Relaxed surfaces of PSbIn2 (P-4m2)

Miller indices refer to the conventional cell with roughly a = 4.3 Å, c = 6.1 Å. A slab's termination, or an adsorbate's site, needn't be the most stable one. Unless it was free, the lattice is the bulk crystal's, which may come from another functional.

A (112) slab (14 In, 7 P and 7 Sb atoms), relaxed in r2SCAN+rVV10:
28
Lattice="6.1247 0 0 0 8.6797 0 0 0 27.5768" pbc="T T F"
Sb 3.261 2.299 6.699
P 3.131 6.379 7.073
In 2.085 8.608 7.576
In 1.719 4.383 7.713
In 4.546 6.392 9.21
Sb 6.044 0.056 9.311
In 4.386 2.305 9.319
P 6.015 4.305 9.459
P 2.965 2.168 11.517
In 1.472 4.27 11.521
Sb 3.03 6.565 11.57
In 1.385 0.12 11.685
In 4.467 2.089 13.626
P 6.021 0.036 13.788
Sb 6.023 4.376 13.788
In 4.467 6.663 13.951
In 1.385 8.632 15.892
Sb 3.03 2.186 16.007
In 1.472 4.482 16.056
P 2.965 6.583 16.06
P 6.015 4.447 18.118
Sb 6.044 0.016 18.265
In 4.386 6.446 18.258
In 4.546 2.359 18.367
In 1.719 4.368 19.864
In 2.085 0.144 20.001
P 3.131 2.373 20.503
Sb 3.261 6.453 20.878

A (100) slab (8 In, 4 P and 4 Sb atoms), relaxed in r2SCAN+rVV10 with the first 8 atoms held:
16
Lattice="4.3308 0 0 0 6.1501 0 0 0 29.4979" pbc="T T F"
P 0 0 11.501
In 2.165 1.383 11.501
Sb 2.165 3.075 13.666
In 0 4.767 13.666
P 0 0 15.832
In 2.165 1.383 15.832
Sb 2.165 3.075 17.997
In 0 4.767 17.997
P 0 5.873 6.972
In 2.165 0.959 7.434
Sb 2.165 3.055 9.249
In 0 4.78 9.3
P 0 0.063 20.123
In 2.165 1.497 20.353
In 0 4.305 21.782
Sb 2.165 2.921 22.812

A (113) slab (28 In, 14 P and 14 Sb atoms), relaxed in r2SCAN+rVV10 with the first 22 atoms held:
56
Lattice="6.1247 0 0 0 22.1112 0 0 0 26.2649" pbc="T T F"
In 1.531 7.345 11.131
In 4.594 18.401 11.131
P 3.062 9.387 11.429
P 0 20.443 11.429
In 4.594 0.374 11.727
In 1.531 11.429 11.727
Sb 0 2.587 12.281
Sb 3.062 13.643 12.281
In 4.594 4.801 12.835
In 1.531 15.856 12.835
P 0 6.843 13.132
P 3.062 17.898 13.132
In 4.594 8.885 13.43
In 1.531 19.94 13.43
Sb 3.062 0.042 13.984
Sb 0 11.098 13.984
In 1.531 2.256 14.538
In 4.594 13.311 14.538
P 3.062 4.298 14.836
P 0 15.353 14.836
In 1.531 6.34 15.134
In 4.594 17.395 15.134
Sb 5.411 20.562 7.211
P 0.089 3.123 7.802
P 3.515 14.166 7.802
In 4.771 1.066 8.144
In 2.457 11.886 8.443
Sb 0.287 7.866 8.533
In 2.408 16.232 8.606
Sb 3.378 18.99 8.635
In 5.252 5.323 8.695
In 4.461 9.823 9.263
In 1.306 20.816 9.26
P 0.125 11.783 9.624
P 2.867 0.735 9.769
In 1.5 2.884 9.941
In 4.851 13.908 10.004
Sb 0.204 16.293 10.408
Sb 3.096 5.124 10.462
Sb 3.096 8.562 15.803
Sb 0.204 19.503 15.857
In 1.5 10.801 16.324
In 4.851 21.889 16.261
P 2.867 12.95 16.496
P 0.125 1.902 16.641
In 4.461 3.862 17.002
In 1.306 14.981 17.005
In 5.252 8.362 17.57
Sb 3.378 16.807 17.63
Sb 0.287 5.819 17.732
In 2.408 19.564 17.659
In 2.457 1.799 17.822
In 4.771 12.619 18.121
P 0.089 10.562 18.463
P 3.515 21.63 18.463
Sb 5.411 15.234 19.054

A (110) slab (10 In, 5 P and 5 Sb atoms), relaxed in r2SCAN+rVV10:
20
Lattice="6.1247 0 0 0 6.1501 0 0 0 29.6518" pbc="T T F"
Sb 0.305 2.827 8.227
In 4.394 4.589 8.275
P 2.864 0.246 8.709
In 4.731 1.443 10.113
In 1.412 4.742 10.124
P 6.117 0 11.745
Sb 3.079 3.091 11.651
In 1.581 1.373 13.242
In 4.581 4.762 13.279
P 3.072 0 14.826
Sb 0.039 3.075 14.826
In 4.581 1.388 16.373
In 1.581 4.777 16.41
P 6.117 0 17.906
Sb 3.079 3.059 18.001
In 1.412 1.408 19.528
In 4.731 4.708 19.539
P 2.864 5.904 20.942
In 4.394 1.561 21.376
Sb 0.305 3.323 21.425

A (001) slab (12 In, 6 P and 6 Sb atoms), relaxed in r2SCAN+rVV10 with the first 14 atoms held:
24
Lattice="6.1247 0 0 0 6.1247 0 0 0 32.7904" pbc="T T F"
Sb 3.062 0 11.629
Sb 0 3.062 11.629
In 4.594 1.531 13.32
In 1.531 4.594 13.32
P 0 0 14.704
P 3.062 3.062 14.704
In 1.531 1.531 16.087
In 4.594 4.594 16.087
Sb 3.062 0 17.779
Sb 0 3.062 17.779
In 4.594 1.531 19.47
In 1.531 4.594 19.47
P 0 0 20.854
P 3.062 3.062 20.854
In 4.594 1.531 8.19
P 2.905 3.219 8.363
P 0.157 5.968 8.363
In 1.531 1.531 9.876
In 4.594 4.594 9.876
In 1.531 1.531 22.297
In 4.594 4.594 22.297
Sb 3.411 0.349 24.111
Sb 5.776 2.714 24.111
In 1.531 4.594 24.276

A (001) slab (12 In, 6 P and 6 Sb atoms), relaxed in r2SCAN+rVV10:
24
Lattice="6.1247 0 0 0 6.1247 0 0 0 32.7904" pbc="T T F"
Sb 3.062 0 6.583
In 4.275 1.213 8.697
In 1.849 4.912 8.697
P 0 0 10.071
P 3.062 3.062 10.071
In 1.506 1.556 11.509
In 4.618 4.569 11.509
Sb 3.062 0 13.212
Sb 0 3.062 13.273
In 4.574 1.512 14.976
In 1.55 4.613 14.976
P 0 0 16.395
P 3.062 3.062 16.395
In 1.512 1.55 17.814
In 4.613 4.574 17.814
Sb 3.062 0 19.517
Sb 0 3.062 19.578
In 4.569 1.506 21.282
In 1.556 4.618 21.282
P 0 0 22.72
P 3.062 3.062 22.72
In 1.213 1.849 24.093
In 4.912 4.275 24.093
Sb 0 3.062 26.208

A (112) slab (20 In, 10 P and 10 Sb atoms), relaxed in r2SCAN+rVV10 with the first 10 atoms held:
40
Lattice="6.1247 0 0 0 8.6797 0 0 0 34.0865" pbc="T T F"
In 4.594 6.655 13.897
In 1.531 8.615 15.85
Sb 3.062 2.215 15.958
P 3.062 6.555 15.958
In 1.531 4.494 16.067
In 4.594 6.454 18.019
Sb 0 0.054 18.128
P 0 4.394 18.128
In 4.594 2.333 18.237
In 1.531 4.294 20.189
Sb 3.363 2.298 6.679
P 3.232 6.374 7.035
In 2.191 8.603 7.55
In 1.817 4.383 7.688
In 4.642 6.39 9.174
Sb 0.021 0.051 9.281
In 4.49 2.302 9.299
P 6.115 4.304 9.436
P 3.066 2.162 11.495
In 1.582 4.269 11.495
Sb 3.133 6.569 11.531
In 1.479 0.117 11.658
In 4.563 2.095 13.61
P 0 0.041 13.77
Sb 0.009 4.369 13.763
P 3.062 2.227 20.317
Sb 3.071 6.58 20.323
In 1.501 0.174 20.477
In 4.542 2.152 22.429
P 0.004 0.107 22.591
Sb 0.071 4.38 22.555
In 4.644 6.679 22.592
P 3.053 6.644 24.65
Sb 3.084 2.217 24.806
In 1.428 8.647 24.788
In 1.579 4.558 24.913
In 4.879 6.566 26.399
In 5.253 2.345 26.536
P 0.17 4.575 27.052
Sb 0.3 8.65 27.407
